Relaxed point defects in Al5In5ScGaS17Te (P1)

Each is one defect in a periodic cell, named by the atoms that it adds and removes. Nearby atoms may have rearranged, and its site needn't be the most stable one. Unless it was free, the lattice is the bulk crystal's, which may come from another functional.

Be in place of one Al atom (Al14BeGa3In15S51Sc3Te3, charge -1), loosely relaxed in r2SCAN:
90
Lattice="-0.0081 -11.8139 -0.0167 -10.2801 5.9 0.0862 0.1364 -0.0256 -18.2866" pbc="T T T"
S -0.913 -9.633 -16.359
S -4.341 -3.758 -16.307
S -7.762 2.156 -16.254
In -1.976 -0.027 -16.169
In -5.443 -5.963 -16.102
S -1.075 -6.014 -16.071
In -8.863 -0.052 -16.079
S -7.937 -6.001 -15.996
S -4.473 -0.12 -16.005
Te -3.699 -7.933 -15.607
Te -7.126 -2.012 -15.552
Te -0.273 -2.011 -15.612
In -9.031 -3.873 -15.165
In -2.157 -3.892 -15.222
In -5.573 2.004 -15.179
S -5.573 -5.844 -12.871
S -2.144 0.064 -12.88
S -9.004 0.061 -12.821
S -2.476 -3.799 -12.684
S -9.332 -3.801 -12.629
S -5.898 2.107 -12.646
S -2.355 -7.967 -12.137
Ga -4.687 -7.79 -12.088
S -5.778 -2.059 -12.099
Ga -8.112 -1.886 -12.051
Ga -1.254 -1.882 -12.109
S -9.201 3.845 -12.067
Al -1.233 -9.962 -11.957
Al -4.657 -4.053 -11.924
Al -8.081 1.852 -11.885
S -1.419 -1.973 -9.762
S -1.027 -10.091 -9.687
S -4.854 -7.879 -9.75
S -8.271 -1.966 -9.705
S -4.461 -4.183 -9.648
S -7.887 1.723 -9.609
In -2.296 -7.85 -9.481
In -5.719 -1.946 -9.445
In -9.146 3.956 -9.409
S -7.895 -5.7 -9.168
S -1.05 -5.694 -9.194
S -4.465 0.215 -9.193
Al -2.256 -0.047 -8.96
Al -5.686 -5.963 -8.928
Al -9.127 -0.048 -8.891
S -2.4 -8.072 -6.89
S -5.807 -2.121 -6.819
S -9.247 3.783 -6.785
S -5.444 -5.945 -6.664
S -2.021 -0.028 -6.693
S -8.872 -0.017 -6.629
In -4.575 0.055 -6.466
In -7.997 -5.867 -6.449
In -1.148 -5.929 -6.422
S -9.221 -3.709 -6.196
S -2.366 -3.741 -6.224
S -5.801 2.199 -6.186
Al -1.033 -1.966 -5.999
Al -7.87 -1.945 -5.952
Al -4.423 -7.872 -5.935
S -1.095 -6.152 -3.855
S -7.89 -6.012 -3.821
S -4.427 -0.128 -3.836
S -4.225 -7.683 -3.702
S -0.936 -1.767 -3.737
S -7.778 -1.729 -3.691
In -2.228 -3.984 -3.489
In -9.172 -3.868 -3.435
In -5.607 2.071 -3.422
S -1.343 -9.654 -3.295
S -4.735 -3.874 -3.239
S -8.124 2.058 -3.192
Be -2.183 -7.735 -3.004
Al -5.615 -1.827 -2.998
Al -9.049 4.086 -2.965
S -2.371 -7.555 -0.894
Sc -1.176 -9.733 -0.755
S -8.935 -3.905 -0.792
S -2.056 -3.908 -0.837
S -5.501 1.977 -0.773
S -5.771 -1.704 -0.743
S -9.221 4.227 -0.711
Sc -4.55 -3.929 -0.635
Sc -7.991 2.007 -0.581
S -2.417 -0.093 -0.493
S -5.864 -6.038 -0.45
S -9.261 -0.121 -0.421
Al -1.181 -5.835 -0.112
Al -8.042 -5.79 -0.019
Al -4.588 0.09 -0.026

Be in place of one Al atom (Al14BeGa3In15S51Sc3Te3, charge +1), loosely relaxed in r2SCAN:
90
Lattice="-0.0081 -11.8139 -0.0167 -10.2801 5.9 0.0862 0.1364 -0.0256 -18.2866" pbc="T T T"
S -2.69 -7.709 -18.261
Al -1.173 -5.877 -18.089
S -4.242 -3.696 -16.347
S -7.732 2.125 -16.347
S -0.848 -9.676 -16.2
In -5.431 -5.817 -16.174
S -7.879 -6.099 -15.964
In -8.789 -0.096 -15.984
S -4.462 -0.092 -16.021
In -1.961 -0.056 -16.008
Te -3.447 -7.773 -15.886
S -0.984 -5.912 -15.806
Te -7.048 -2.087 -15.595
Te -0.197 -2.02 -15.649
In -5.507 2.058 -15.359
In -8.913 -3.956 -15.085
In -2.132 -3.788 -15.109
S -5.391 -5.872 -13.074
S -8.938 0.04 -12.88
S -2.139 0.041 -12.915
S -5.859 2.188 -12.832
S -9.284 -3.836 -12.591
S -2.423 -3.785 -12.626
S -2.359 -7.995 -12.325
Ga -4.657 -7.796 -12.089
S -5.748 -2.073 -12.132
Ga -1.222 -1.86 -12.066
S -9.179 3.859 -12.083
Al -1.229 -9.96 -12.024
Al -4.631 -4.055 -11.977
Ga -8.071 -1.902 -12.047
Al -8.055 1.866 -11.968
S -4.831 -7.879 -9.791
S -1.068 -10.047 -9.741
S -4.469 -4.224 -9.702
S -8.244 -1.991 -9.719
S -1.39 -1.943 -9.746
S -7.832 1.719 -9.692
In -2.281 -7.834 -9.517
In -5.695 -1.974 -9.452
In -9.113 3.938 -9.414
S -1.016 -5.699 -9.312
S -7.912 -5.695 -9.185
S -4.47 0.203 -9.205
Al -9.081 -0.051 -8.959
Al -2.258 -0.022 -8.958
Al -5.709 -5.961 -8.94
S -2.43 -7.995 -6.905
S -5.841 -2.12 -6.822
S -9.244 3.787 -6.785
S -5.489 -5.895 -6.68
S -8.874 0.014 -6.691
S -2.023 0.019 -6.695
In -1.142 -5.845 -6.555
In -4.59 0.056 -6.499
In -8.049 -5.837 -6.45
S -2.397 -3.699 -6.313
S -5.802 2.22 -6.191
S -9.291 -3.686 -6.139
Al -4.474 -7.811 -5.978
Al -7.909 -1.925 -5.956
Al -1.043 -1.936 -6.031
S -1.086 -6.129 -3.949
S -4.413 -0.12 -3.862
S -7.956 -6.006 -3.808
S -0.971 -1.797 -3.751
S -4.271 -7.614 -3.717
S -7.81 -1.705 -3.686
Be -2.242 -7.75 -3.628
In -2.289 -3.988 -3.599
In -5.615 2.054 -3.468
In -9.211 -3.841 -3.399
S -4.771 -3.859 -3.274
S -8.14 2.023 -3.244
S -1.384 -9.463 -3.038
Al -5.634 -1.799 -3.037
Al -9.078 4.051 -2.979
S -2.112 -4.082 -0.883
S -5.781 -1.682 -0.772
S -5.553 1.936 -0.807
S -9 -4.001 -0.739
Sc -4.574 -3.905 -0.687
Sc -8.081 1.851 -0.661
S -9.222 4.12 -0.719
Sc -1.202 -9.755 -0.498
S -5.885 -6.024 -0.462
S -2.364 -0.099 -0.413
S -9.46 -0.261 -0.329
Al -4.562 0.081 -0.06
Al -8.078 -5.886 -0.005
